Relaxed structures from a DFT study of interstitial H in amorphous Ga-Zn oxide (Ga:Zn = 1:5)

They can include metastable forms and reference structures, such as a clean host or a free molecule. Learned potentials proposed many of the starting structures, and made any amorphous part.

A periodic cell (Ga12HO78Zn60, charge +1), relaxed in HSE06:
151
Lattice="12.4306 0 0 0 12.4306 0 0 0 12.4306" pbc="T T T"
O 6.472 6.313 0.045
O 4.66 3.163 0.245
O 10.927 1.412 0.266
Zn 5.056 5.126 0.693
O 9.277 6.537 0.732
Ga 7.725 7.492 0.68
Zn 5.775 1.658 0.804
O 5.514 10.358 0.841
Zn 3.072 2.299 0.902
Ga 3.936 11.26 0.919
Zn 0.343 1.381 0.954
Zn 12.352 7.385 0.955
Zn 10.018 2.92 1.078
O 0.852 9.099 1.074
Zn 10.113 12.227 1.19
O 4.145 0.605 1.438
O 10.129 10.153 1.464
O 12.239 12.2 1.891
O 1.559 2.618 2.013
O 3.902 7.801 1.976
Zn 12.001 10.196 1.99
O 11.221 4.121 2.158
Zn 10.309 5.895 2.236
O 7.376 8.474 2.213
Zn 5.442 8.958 2.238
O 8.471 12.079 2.261
Zn 0.739 4.347 2.376
Zn 2.268 8.819 2.395
O 4.808 5.003 2.536
O 3.127 10.642 2.488
O 1.787 5.906 2.646
O 11.548 7.299 2.65
O 8.898 2.659 2.699
Zn 8.565 10.176 2.683
O 6.202 1.832 2.765
Ga 3.576 6.294 2.955
Ga 7.923 1.143 3.089
H 3.855 10.302 3.064
Zn 4.708 0.647 3.248
Zn 5.563 3.561 3.508
O 9.039 5.983 3.727
Ga 12.426 12.426 3.706
Zn 7.998 7.573 3.836
Zn 11.182 3.031 3.897
Zn 8.542 4.114 3.913
Zn 0.512 6.892 3.868
Zn 2.059 2.402 3.95
O 12.126 10.584 4.009
O 5.067 9.665 4.064
O 11.047 1.108 4.197
O 1.612 0.585 4.304
O 1.77 8.308 4.284
O 0.614 3.65 4.396
O 3.881 3.033 4.527
O 8.842 9.269 4.548
Zn 10.619 9.678 4.742
O 4.043 6.518 4.756
O 7.957 0.573 4.895
O 6.874 3.993 4.898
O 4.975 0.16 5.027
Zn 5.173 8.146 5.235
Zn 4.118 10.838 5.177
O 10.104 3.958 5.275
Zn 10.226 5.916 5.291
Zn 0.966 9.691 5.389
Zn 9.785 0.897 5.539
Zn 3.923 4.713 5.549
O 6.917 7.325 5.472
O 12.184 6.183 5.605
Zn 2.563 7.235 5.903
Ga 6.593 0.201 6.042
Zn 4.456 1.932 6.006
Ga 0.66 4.554 5.97
O 2.461 10.818 6.04
Zn 6.593 5.552 6.077
Zn 1.679 0.179 6.206
O 11.611 9.458 6.396
Zn 7.721 3.083 6.507
O 2.276 5.251 6.451
Zn 8.32 8.3 6.482
O 9.764 7.045 6.816
O 12.311 0.124 6.934
O 6.208 1.852 6.91
O 2.886 1.53 6.964
O 9.284 2.001 6.993
Zn 11.71 7.633 7.044
O 4.429 8.44 7.017
Zn 10.545 3.467 7.133
O 1.561 8.301 7.165
O 4.906 4.841 7.292
O 6.335 11.374 7.297
O 0.121 3.493 7.398
Zn 11.243 11.065 7.35
O 7.807 4.818 7.474
Zn 2.965 9.647 7.522
O 9.491 11.518 7.843
Zn 0.003 1.552 8.175
Zn 3.184 4.912 8.23
O 7.62 8.802 8.244
Zn 9.339 5.799 8.281
Zn 5.67 8.197 8.388
Zn 7.86 10.707 8.361
Zn 9.449 0.874 8.557
Ga 3.196 1.54 8.723
Zn 6.32 4.971 8.722
O 10.486 4.373 8.834
Zn 6.24 1.89 8.882
O 11.966 6.958 8.867
Zn 1.427 7.63 8.927
Zn 5.194 11.523 8.921
Zn 0.056 4.925 8.978
O 3.461 10.671 9.033
O 1.913 5.784 9.307
O 4.703 0.887 9.423
O 1.526 1.127 9.416
O 6.335 6.729 9.483
O 11.018 1.432 9.555
O 3.061 3.253 9.588
O 7.94 1.308 9.67
Zn 7.95 7.852 9.94
O 6.199 3.55 10.024
O 9.458 6.619 10.159
O 6.79 11.145 10.168
Zn 10.721 3.17 10.404
Ga 1.493 2.672 10.539
Ga 11.236 7.23 10.529
O 0.146 3.797 10.621
O 1.905 8.522 10.606
O 4.954 8.784 10.551
Ga 3.343 9.657 10.556
Zn 4.445 3.807 10.851
Ga 7.806 0.006 11.026
Zn 11.094 0.151 11.032
Zn 1.786 12.277 10.994
Zn 7.672 2.796 11.076
Zn 5.195 6.925 11.081
O 0.138 11.419 11.132
Zn 1.963 6.227 11.219
O 11.112 8.888 11.183
O 9.391 11.68 11.528
Zn 9.076 5.46 11.648
O 3.804 5.63 11.565
Zn 0.473 9.608 11.574
Zn 6.266 9.874 11.582
O 9.294 3.613 11.721
O 0.076 6.489 11.734
O 7.911 8.756 11.716
O 3.069 11.032 11.778
O 1.812 1.599 11.994
Zn 9.651 9.771 12.024
O 7.263 1.266 12.23

A periodic cell (Ga12HO78Zn60, charge -1), relaxed in r2SCAN:
151
Lattice="12.4306 0 0 0 12.4306 0 0 0 12.4306" pbc="T T T"
O 6.656 6.301 0.083
O 4.732 3.213 0.239
Zn 5.824 1.652 0.746
Zn 5.147 5.153 0.7
O 9.393 6.714 0.731
Ga 7.813 7.622 0.779
Zn 0.341 1.546 0.923
Zn 3.13 2.373 0.914
O 5.555 10.379 0.855
Ga 3.943 11.261 0.98
Zn 10.047 2.944 1.104
Zn 0.486 7.095 1.135
O 0.899 9.033 1.156
Zn 10.181 12.13 1.19
O 4.187 0.662 1.355
O 10.102 10.061 1.448
O 11.969 0.065 1.853
O 1.605 2.702 2.002
O 3.916 7.9 1.983
O 8.423 12.155 2.054
O 11.204 4.16 2.209
Zn 10.335 5.965 2.24
Zn 11.728 9.426 2.245
O 7.436 8.581 2.324
Zn 5.418 9.12 2.384
Zn 0.688 4.358 2.463
O 4.736 5.04 2.52
O 1.707 6.009 2.517
Zn 2.353 9.058 2.481
O 11.624 7.39 2.611
O 3.202 10.798 2.585
O 6.228 1.879 2.712
Zn 8.568 10.302 2.661
O 9.021 2.593 2.77
Ga 3.542 6.394 2.929
Ga 7.935 1.133 3.07
Zn 4.712 0.674 3.172
Zn 5.524 3.579 3.466
O 8.915 5.877 3.559
Ga 12.261 12.339 3.657
Zn 1.993 2.335 3.936
Zn 7.942 7.513 3.891
Zn 11.071 2.911 4.011
Zn 8.558 4.063 3.957
Zn 0.471 6.972 3.976
O 12.035 10.48 3.966
O 1.473 0.533 4.231
O 5.328 9.625 4.235
O 1.78 8.341 4.292
H 9.069 10.651 4.272
O 10.947 0.986 4.41
O 0.56 3.616 4.404
O 3.82 3.031 4.469
Zn 3.805 10.759 4.487
O 3.989 6.535 4.744
O 7.817 0.513 4.845
O 4.81 0.129 4.937
O 6.84 3.904 4.877
Zn 10.378 9.769 4.854
O 9.436 8.138 4.978
Zn 10.111 6.122 5.248
O 10.134 4.095 5.296
Zn 5.216 8.142 5.378
Zn 3.869 4.713 5.488
Zn 0.862 9.644 5.451
O 12.146 6.234 5.623
O 6.903 7.198 5.575
Zn 9.622 0.488 5.681
Ga 6.408 0.074 5.931
Zn 4.401 1.928 5.945
O 2.474 10.747 5.875
Ga 0.581 4.581 5.96
Zn 2.563 7.243 5.95
Zn 1.738 0.108 6.116
Zn 6.566 5.423 6.103
O 2.235 5.244 6.419
Zn 7.66 2.94 6.456
O 11.54 9.434 6.477
Zn 8.409 7.979 6.673
O 2.849 1.519 6.941
O 6.123 1.745 6.866
O 9.272 1.988 6.89
O 0.052 0.076 7.038
Zn 10.478 3.493 7.13
O 4.426 8.28 7.145
O 4.877 4.763 7.247
O 9.788 6.708 7.159
Zn 11.553 7.598 7.167
O 1.578 8.362 7.168
Zn 11.33 11.101 7.331
O 6.337 11.306 7.271
O 0.089 3.524 7.41
Zn 3.085 9.693 7.384
O 7.752 4.634 7.517
O 9.482 11.659 7.473
Zn 0.057 1.601 8.156
Zn 3.18 4.899 8.193
Zn 7.946 10.714 8.174
O 7.703 8.811 8.301
Zn 9.502 0.962 8.502
Zn 9.249 5.506 8.534
Zn 5.725 8.214 8.483
Ga 3.222 1.495 8.698
Zn 6.26 4.95 8.713
Zn 6.258 1.85 8.834
Zn 1.432 7.651 8.909
Zn 5.258 11.48 8.917
O 10.459 4.124 8.987
Zn 0.01 4.893 9.01
O 12.003 6.894 8.971
O 3.519 10.63 8.989
O 1.97 5.801 9.284
O 4.731 0.84 9.411
O 1.566 1.107 9.445
O 11.075 1.336 9.51
O 6.45 6.692 9.506
O 7.98 1.29 9.618
O 3.118 3.237 9.556
O 6.197 3.501 9.991
Zn 8.082 7.848 9.969
O 6.888 11.124 10.129
O 9.486 6.537 10.292
Ga 1.564 2.67 10.543
O 5.027 8.781 10.538
Ga 3.379 9.641 10.533
Zn 10.811 3.023 10.647
O 0.223 3.8 10.626
O 1.953 8.488 10.633
Ga 11.279 7.142 10.672
Zn 4.469 3.823 10.837
Zn 11.214 0.141 11.034
Zn 7.707 2.809 11.021
Ga 7.887 12.426 10.999
Zn 5.335 6.937 11.109
O 11.164 8.886 11.109
Zn 1.847 12.275 11.05
Zn 2.073 6.282 11.166
O 0.216 11.38 11.219
O 3.917 5.671 11.556
Zn 6.298 9.928 11.592
O 9.49 11.707 11.575
O 7.937 8.802 11.732
Zn 0.495 9.562 11.717
O 9.194 3.672 11.834
Zn 8.826 5.498 11.82
O 0.215 6.449 11.804
O 3.148 11.015 11.774
O 1.895 1.614 12.014
Zn 9.72 9.745 11.984
O 7.291 1.265 12.159
O 11.087 1.768 12.351

A periodic cell (Ga12HO78Zn60, charge -1), relaxed in HSE06:
151
Lattice="12.4306 0 0 0 12.4306 0 0 0 12.4306" pbc="T T T"
O 4.723 3.218 0.247
O 6.493 6.397 0.167
Zn 5.07 5.172 0.726
Zn 5.829 1.673 0.75
O 9.33 6.678 0.754
Ga 7.759 7.593 0.776
Zn 0.354 1.522 0.927
Zn 3.135 2.347 0.918
O 5.552 10.363 0.856
Ga 3.954 11.254 0.976
Zn 10.065 2.927 1.102
Zn 0.483 7.111 1.122
O 0.893 9.043 1.147
Zn 10.176 12.112 1.205
O 4.208 0.65 1.353
O 10.096 10.06 1.449
O 11.961 0.062 1.869
O 1.611 2.688 2.006
O 3.894 7.89 1.995
O 8.414 12.156 2.062
O 11.202 4.165 2.195
Zn 11.729 9.438 2.242
Zn 10.327 5.97 2.253
O 7.437 8.572 2.325
Zn 5.412 9.096 2.38
Zn 0.689 4.341 2.453
O 4.664 5.012 2.543
O 1.684 6.008 2.504
Zn 2.349 9.065 2.475
O 11.61 7.396 2.586
O 3.208 10.8 2.576
O 6.24 1.886 2.714
Zn 8.552 10.294 2.655
O 9.026 2.587 2.766
Ga 3.511 6.395 2.944
Ga 7.942 1.134 3.074
Zn 4.754 0.66 3.164
Zn 5.513 3.577 3.479
O 8.924 5.88 3.58
Ga 12.259 12.335 3.666
Zn 1.989 2.334 3.941
Zn 7.948 7.518 3.897
Zn 11.076 2.908 4.017
Zn 8.566 4.061 3.951
Zn 0.451 6.974 3.951
O 12.04 10.479 3.965
O 1.463 0.537 4.24
O 5.323 9.606 4.23
O 1.763 8.332 4.282
H 9.083 10.682 4.276
O 10.952 0.983 4.42
O 0.557 3.62 4.397
O 3.821 3.023 4.49
Zn 3.817 10.755 4.477
O 3.974 6.534 4.75
O 7.816 0.515 4.845
O 4.835 0.12 4.932
O 6.848 3.908 4.871
Zn 10.386 9.774 4.864
O 9.428 8.158 4.985
O 10.133 4.083 5.297
Zn 10.102 6.115 5.254
Zn 5.218 8.135 5.389
Zn 3.856 4.714 5.493
Zn 0.874 9.646 5.451
O 12.143 6.231 5.605
O 6.903 7.191 5.575
Zn 9.617 0.491 5.682
Ga 6.419 0.078 5.94
Zn 4.401 1.899 5.943
Ga 0.569 4.581 5.95
Zn 2.543 7.24 5.937
O 2.487 10.746 5.865
Zn 1.74 0.098 6.119
Zn 6.567 5.417 6.104
O 2.219 5.239 6.413
Zn 7.658 2.946 6.459
O 11.553 9.442 6.482
Zn 8.399 7.978 6.673
O 6.127 1.745 6.869
O 9.267 1.986 6.895
O 2.859 1.504 6.952
O 0.06 0.057 7.051
Zn 10.484 3.477 7.13
O 9.786 6.712 7.148
Zn 11.547 7.603 7.141
O 4.874 4.778 7.247
O 4.448 8.295 7.156
O 1.601 8.375 7.159
O 6.35 11.322 7.285
O 0.086 3.52 7.394
Zn 3.106 9.702 7.376
Zn 11.334 11.091 7.369
O 7.749 4.638 7.525
O 9.489 11.648 7.49
Zn 0.069 1.585 8.157
Zn 3.164 4.88 8.18
Zn 7.944 10.707 8.188
O 7.71 8.804 8.312
Zn 9.494 0.955 8.501
Zn 9.264 5.508 8.517
Zn 5.728 8.219 8.507
Ga 3.227 1.498 8.702
Zn 6.256 4.96 8.716
Zn 6.261 1.853 8.84
O 12.018 6.913 8.937
Zn 1.448 7.655 8.89
Zn 5.264 11.492 8.929
O 10.472 4.134 8.982
Zn 0.013 4.893 9
O 3.522 10.645 8.986
O 1.958 5.8 9.263
O 4.732 0.85 9.413
O 1.576 1.117 9.448
O 11.076 1.328 9.499
O 6.437 6.689 9.534
O 7.981 1.287 9.625
O 3.123 3.237 9.557
O 6.2 3.508 9.99
Zn 8.065 7.831 9.987
O 6.888 11.133 10.151
O 9.53 6.567 10.268
Ga 1.576 2.671 10.543
O 5.013 8.794 10.527
Ga 3.373 9.655 10.521
Zn 10.843 3.002 10.633
O 0.242 3.803 10.62
Ga 11.315 7.199 10.622
O 1.951 8.506 10.612
Zn 4.476 3.82 10.845
Ga 7.888 0.003 11.009
Zn 11.209 0.14 11.036
Zn 7.708 2.813 11.017
Zn 2.05 6.262 11.143
Zn 5.291 6.953 11.126
O 11.163 8.921 11.091
Zn 1.858 12.281 11.05
O 0.226 11.397 11.214
O 3.88 5.656 11.543
Zn 6.298 9.913 11.593
O 9.486 11.71 11.579
O 7.936 8.784 11.741
Zn 0.501 9.581 11.707
O 9.226 3.644 11.811
Zn 9.077 5.477 11.788
O 0.198 6.472 11.783
O 3.155 11.015 11.774
O 1.903 1.619 12.009
Zn 9.706 9.741 11.991
O 7.29 1.277 12.157
O 11.11 1.759 12.352

A periodic cell (Ga12HO78Zn60, charge -1), relaxed in r2SCAN:
151
Lattice="12.4306 0 0 0 12.4306 0 0 0 12.4306" pbc="T T T"
O 10.993 1.601 0.083
O 6.662 6.24 0.086
O 4.753 3.182 0.236
Zn 5.845 1.615 0.736
Zn 5.147 5.11 0.712
O 9.326 6.616 0.809
Ga 7.776 7.575 0.831
Zn 0.372 1.52 0.935
Zn 3.139 2.377 0.919
O 5.519 10.401 0.995
Ga 3.901 11.265 1.034
Zn 10.035 2.999 1.092
Zn 0.467 7.149 1.137
O 0.91 9.069 1.16
O 10.255 10.223 1.215
Zn 10.333 12.268 1.158
O 4.183 0.672 1.366
O 12.169 12.422 1.878
O 1.607 2.739 1.993
O 3.913 7.898 2.003
O 11.176 4.231 2.236
Zn 11.745 9.549 2.237
O 8.622 12.16 2.166
Zn 10.343 6.074 2.33
O 7.407 8.577 2.34
Zn 8.684 10.242 2.396
Zn 0.68 4.384 2.452
O 4.729 5.027 2.529
O 1.703 6.027 2.524
Zn 2.362 9.059 2.491
Zn 5.413 9.103 2.458
O 11.651 7.474 2.641
O 3.139 10.829 2.638
O 6.254 1.852 2.712
O 8.973 2.722 2.76
Ga 3.547 6.388 2.942
Ga 7.99 1.173 3.071
Zn 4.721 0.676 3.177
H 9.63 9.196 3.429
Zn 5.546 3.56 3.453
Ga 12.325 12.381 3.687
O 9.058 6.205 3.836
Zn 2.016 2.363 3.921
Zn 8.577 4.278 3.901
Zn 11.068 2.945 3.961
Zn 0.5 6.97 3.981
O 11.975 10.551 4.02
Zn 8.034 7.926 4.136
O 1.527 0.57 4.277
O 1.795 8.345 4.316
O 5.282 9.606 4.298
O 10.967 1.037 4.351
O 0.568 3.63 4.397
O 3.84 3.047 4.46
Zn 3.798 10.781 4.518
O 7.872 0.503 4.826
O 6.891 3.961 4.817
O 3.978 6.527 4.762
O 4.809 0.155 4.947
Zn 10.332 9.696 4.891
O 10.086 4 5.306
Zn 10.213 5.936 5.395
Zn 5.201 8.137 5.449
Zn 0.867 9.688 5.384
Zn 3.868 4.709 5.495
O 12.188 6.192 5.635
O 6.885 7.179 5.598
O 8.566 9.363 5.598
Zn 9.685 0.56 5.669
Ga 6.43 0.152 5.905
O 2.463 10.743 5.914
Zn 4.4 1.955 5.956
Ga 0.633 4.532 5.983
Zn 2.578 7.25 5.992
Zn 1.788 0.13 6.148
Zn 6.501 5.41 6.082
Zn 7.727 3.014 6.411
O 11.562 9.36 6.395
O 2.256 5.231 6.462
O 6.157 1.835 6.802
O 2.831 1.594 6.938
O 9.254 1.984 6.943
Zn 8.239 7.856 6.864
O 0.09 0.058 7.041
O 9.835 6.839 7.066
Zn 10.504 3.419 7.17
Zn 11.719 7.594 7.176
O 4.372 8.231 7.2
O 1.531 8.317 7.213
Zn 8.064 10.439 7.233
Zn 11.394 11.052 7.227
O 4.892 4.743 7.256
O 6.396 11.389 7.251
O 9.578 11.683 7.277
O 0.099 3.487 7.42
Zn 3.044 9.678 7.424
O 7.792 4.725 7.483
Zn 0.04 1.556 8.184
Zn 3.205 4.893 8.225
O 7.58 8.878 8.406
Zn 9.425 0.818 8.493
Zn 9.288 5.606 8.49
Zn 5.653 8.278 8.589
Ga 3.213 1.506 8.692
Zn 6.306 4.967 8.714
Zn 6.261 1.869 8.774
O 10.478 4.212 8.944
Zn 5.353 11.457 8.935
Zn 0.042 4.875 9.028
O 12.013 6.861 8.978
Zn 1.461 7.633 8.974
O 3.582 10.59 9.007
O 4.741 0.846 9.314
O 1.972 5.767 9.326
O 1.563 1.101 9.451
O 11.005 1.362 9.492
O 6.424 6.689 9.535
O 7.936 1.278 9.603
O 3.108 3.234 9.581
O 6.216 3.507 9.979
Zn 8.021 7.91 10.028
O 9.459 6.577 10.283
O 6.573 11.219 10.431
Ga 1.556 2.663 10.55
Zn 10.743 3.041 10.562
O 0.169 3.742 10.642
O 4.994 8.734 10.634
Ga 3.383 9.647 10.573
Ga 11.277 7.133 10.666
O 1.95 8.491 10.669
Zn 4.491 3.799 10.837
Zn 11.157 0.11 10.973
Zn 7.72 2.79 11.009
Ga 7.796 12.42 10.988
Zn 5.314 6.887 11.136
O 11.177 8.876 11.066
Zn 1.839 12.271 11.07
Zn 2.069 6.265 11.214
O 0.194 11.395 11.175
O 9.433 11.678 11.334
O 3.896 5.629 11.589
Zn 0.469 9.589 11.726
Zn 6.234 9.892 11.741
O 9.245 3.677 11.775
Zn 8.793 5.503 11.791
O 0.2 6.437 11.825
O 7.915 8.79 11.814
Zn 9.703 9.799 11.831
O 3.123 11.012 11.817
O 1.893 1.615 12.023
O 7.384 1.297 12.224

A periodic cell (Ga12HO78Zn60, charge -1), relaxed in HSE06:
151
Lattice="12.4306 0 0 0 12.4306 0 0 0 12.4306" pbc="T T T"
O 10.993 1.515 0.163
O 4.743 3.188 0.244
O 6.457 6.361 0.194
Zn 5.856 1.64 0.734
Zn 5.05 5.134 0.745
O 9.239 6.548 0.835
Ga 7.717 7.544 0.82
Zn 3.145 2.348 0.925
Zn 0.398 1.462 0.961
O 5.514 10.373 0.984
Ga 3.914 11.256 1.022
Zn 10.05 2.962 1.093
Zn 0.463 7.166 1.123
O 0.898 9.08 1.16
O 10.244 10.24 1.206
Zn 10.371 12.265 1.258
O 4.209 0.656 1.356
O 12.225 12.371 1.928
O 1.616 2.714 2.006
O 3.884 7.887 2.018
O 11.176 4.225 2.216
Zn 11.736 9.568 2.241
O 8.628 12.156 2.2
Zn 10.332 6.069 2.332
O 7.416 8.576 2.331
Zn 0.682 4.359 2.44
Zn 5.405 9.077 2.447
Zn 8.665 10.227 2.378
O 1.674 6.023 2.511
Zn 2.354 9.071 2.489
O 4.635 4.987 2.557
O 11.629 7.473 2.61
O 3.155 10.832 2.627
O 6.265 1.857 2.711
O 8.977 2.715 2.758
Ga 3.507 6.39 2.959
Ga 7.994 1.175 3.081
Zn 4.765 0.652 3.162
H 9.651 9.174 3.428
Zn 5.53 3.556 3.468
Ga 12.345 12.368 3.732
O 9.058 6.195 3.835
Zn 2.015 2.363 3.935
Zn 8.574 4.272 3.894
Zn 11.069 2.94 3.96
Zn 0.474 6.973 3.951
O 11.976 10.544 4.043
Zn 8.039 7.926 4.122
O 1.532 0.576 4.314
O 1.773 8.334 4.305
O 5.279 9.585 4.286
O 10.975 1.029 4.357
O 0.562 3.631 4.391
O 3.84 3.04 4.489
Zn 3.811 10.775 4.508
O 7.873 0.525 4.838
O 6.891 3.965 4.814
O 3.965 6.527 4.768
O 4.838 0.144 4.938
Zn 10.334 9.696 4.909
O 10.081 3.992 5.3
Zn 10.21 5.923 5.386
Zn 0.876 9.678 5.402
Zn 3.862 4.712 5.504
Zn 5.206 8.128 5.452
O 12.185 6.187 5.618
O 6.893 7.174 5.583
O 8.561 9.38 5.597
Zn 9.686 0.569 5.679
Ga 6.442 0.158 5.917
O 2.48 10.736 5.904
Zn 4.398 1.919 5.951
Ga 0.627 4.532 5.97
Zn 2.562 7.247 5.975
Zn 6.513 5.411 6.084
Zn 1.8 0.112 6.174
Zn 7.726 3.015 6.415
O 11.566 9.366 6.414
O 2.243 5.227 6.456
O 6.158 1.837 6.805
Zn 8.233 7.872 6.846
O 2.845 1.578 6.956
O 9.257 1.989 6.955
O 9.827 6.848 7.04
O 0.102 0.031 7.064
Zn 11.708 7.592 7.149
Zn 10.517 3.41 7.157
O 4.399 8.246 7.206
O 1.556 8.336 7.197
Zn 8.066 10.439 7.249
O 4.894 4.767 7.259
Zn 11.39 11.04 7.279
O 6.407 11.405 7.264
O 9.584 11.684 7.285
O 0.102 3.48 7.402
Zn 3.076 9.684 7.413
O 7.789 4.729 7.491
Zn 0.053 1.536 8.189
Zn 3.195 4.883 8.214
O 7.594 8.863 8.411
Zn 9.421 0.812 8.502
Zn 9.3 5.622 8.46
Zn 5.663 8.275 8.607
Ga 3.217 1.52 8.704
Zn 6.304 4.982 8.72
Zn 6.258 1.887 8.778
O 10.498 4.244 8.914
O 12.033 6.885 8.941
Zn 1.478 7.649 8.95
Zn 5.342 11.48 8.942
Zn 0.06 4.885 9.008
O 3.567 10.619 9
O 4.741 0.87 9.325
O 1.962 5.778 9.301
O 1.572 1.117 9.46
O 11.011 1.359 9.491
O 7.929 1.289 9.598
O 3.106 3.243 9.589
O 6.415 6.688 9.571
O 6.221 3.522 9.986
Zn 8.009 7.888 10.043
O 9.514 6.607 10.255
Zn 10.767 3.048 10.489
O 6.536 11.241 10.453
Ga 1.561 2.668 10.557
O 0.18 3.75 10.631
Ga 11.323 7.2 10.612
O 1.944 8.514 10.646
O 4.974 8.751 10.608
Ga 3.373 9.668 10.555
Zn 4.497 3.804 10.848
Zn 11.127 0.114 11.002
Zn 7.725 2.792 11.005
O 11.183 8.918 11.049
Ga 7.782 12.427 10.973
Zn 1.842 12.28 11.068
Zn 2.043 6.256 11.188
Zn 5.262 6.912 11.156
O 0.194 11.427 11.19
O 9.407 11.649 11.21
O 3.85 5.617 11.575
O 9.305 3.63 11.74
Zn 0.475 9.622 11.727
Zn 6.235 9.875 11.727
Zn 9.109 5.476 11.755
O 0.18 6.46 11.802
O 7.918 8.77 11.818
Zn 9.691 9.819 11.82
O 3.118 11.013 11.816
O 1.889 1.624 12.025
O 7.39 1.302 12.216

A periodic cell (Ga12HO78Zn60, charge -1), relaxed in r2SCAN:
151
Lattice="12.4306 0 0 0 12.4306 0 0 0 12.4306" pbc="T T T"
O 6.329 6.398 0.064
O 4.791 3.156 0.232
Zn 12.387 7.876 0.45
H 0.848 10.205 0.643
Zn 5.028 5.098 0.689
O 9.209 6.568 0.74
Ga 7.638 7.506 0.711
Zn 5.938 1.673 0.826
Zn 3.192 2.327 0.929
O 5.552 10.345 0.865
Zn 0.377 1.553 0.957
Ga 3.981 11.28 0.992
Zn 10.105 2.99 1.088
O 0.836 9.438 1.253
Zn 10.118 11.989 1.31
O 4.291 0.665 1.398
O 9.964 9.967 1.555
O 11.881 0.128 1.879
O 1.662 2.666 2.011
O 3.839 7.867 1.996
O 11.229 4.235 2.206
Zn 10.429 6.052 2.151
O 11.726 7.502 2.337
O 7.322 8.446 2.273
O 8.436 12.053 2.306
Zn 5.372 9.047 2.355
Zn 11.594 9.502 2.445
Zn 0.72 4.326 2.457
Zn 2.387 9.082 2.548
O 4.841 5.032 2.555
O 3.195 10.84 2.584
O 6.346 1.869 2.793
O 9.071 2.652 2.761
O 1.844 5.806 2.806
Zn 8.39 10.163 2.792
Ga 3.602 6.341 2.97
Zn 4.843 0.647 3.204
Ga 8.069 1.147 3.212
Zn 5.598 3.561 3.504
O 9.17 6.07 3.686
Zn 0.536 6.934 3.737
Ga 12.214 12.424 3.683
Zn 2.051 2.322 3.942
Zn 8.625 4.199 3.88
Zn 7.981 7.567 3.881
Zn 11.059 2.907 4.012
O 11.901 10.592 4.032
O 1.443 0.544 4.245
O 5.311 9.634 4.187
O 1.702 8.388 4.256
O 10.868 1.012 4.421
O 0.534 3.519 4.396
O 3.876 3.012 4.494
Zn 3.833 10.804 4.494
O 8.741 9.308 4.65
O 4.063 6.564 4.778
O 6.957 3.986 4.854
O 4.92 0.119 4.972
O 7.989 0.523 4.973
Zn 10.398 9.941 5.15
Zn 10.26 5.933 5.316
O 10.087 3.996 5.355
Zn 5.24 8.185 5.369
Zn 0.867 9.712 5.435
Zn 3.936 4.715 5.478
O 12.225 6.205 5.492
O 6.955 7.238 5.523
Zn 9.833 0.446 5.912
Ga 0.654 4.539 5.897
Zn 2.564 7.235 5.877
O 2.476 10.777 5.854
Ga 6.522 0.129 5.979
Zn 4.421 1.88 5.97
Zn 1.628 0.093 6.139
Zn 6.593 5.473 6.108
Zn 7.789 3.004 6.434
O 2.286 5.206 6.391
O 11.623 9.503 6.491
Zn 8.31 8.212 6.557
O 6.194 1.829 6.845
O 2.868 1.424 6.945
O 9.811 7.019 6.865
O 12.322 0.007 6.983
Zn 11.783 7.659 7.011
O 9.306 1.981 7.05
O 1.584 8.304 7.109
O 4.419 8.343 7.109
Zn 10.568 3.404 7.21
O 4.959 4.797 7.236
O 6.439 11.38 7.329
O 0.146 3.488 7.369
Zn 3.048 9.716 7.375
O 7.851 4.754 7.495
O 9.622 11.591 7.515
Zn 11.567 10.882 7.977
Zn 0.078 1.473 8.151
Zn 3.246 4.865 8.166
Zn 8.043 10.711 8.164
Zn 9.399 5.701 8.289
O 7.623 8.833 8.284
Zn 5.623 8.251 8.517
Zn 9.572 0.847 8.604
Ga 3.268 1.388 8.695
Zn 6.356 4.978 8.726
Zn 6.345 1.845 8.803
O 12.03 6.903 8.795
Zn 0.117 4.9 8.87
Zn 1.517 7.654 8.914
O 3.556 10.73 8.923
Zn 5.333 11.482 8.949
O 10.572 4.318 8.962
O 2.003 5.806 9.208
O 4.814 0.859 9.422
O 1.591 1.038 9.456
O 3.172 3.179 9.494
O 6.308 6.718 9.537
O 11.131 1.442 9.566
O 8.02 1.226 9.674
O 6.283 3.498 9.97
Zn 7.929 7.852 9.96
O 9.471 6.654 10.108
Zn 12.345 10.07 10.169
O 6.886 11.095 10.219
Ga 11.27 7.203 10.426
O 1.65 8.907 10.357
Ga 1.639 2.617 10.505
O 4.837 8.779 10.535
Ga 3.247 9.766 10.472
Zn 10.941 3.156 10.621
O 0.452 3.931 10.623
Zn 4.536 3.715 10.806
Zn 7.777 2.789 11.021
Zn 1.784 5.66 11.148
Zn 5.035 6.903 11.076
Ga 7.885 12.392 11.078
Zn 11.185 0.278 11.163
Zn 1.775 12.267 11.158
O 11.187 8.79 11.35
O 3.733 5.484 11.535
O 0.13 11.444 11.54
Zn 9.13 5.519 11.625
Zn 6.204 9.848 11.581
O 0.068 6.439 11.653
O 7.889 8.753 11.727
O 9.499 11.704 11.704
O 9.287 3.69 11.759
O 3.176 11.092 11.782
O 1.939 1.626 12.018
Zn 9.639 9.71 12.063
O 7.416 1.288 12.245
O 11.231 1.953 12.316
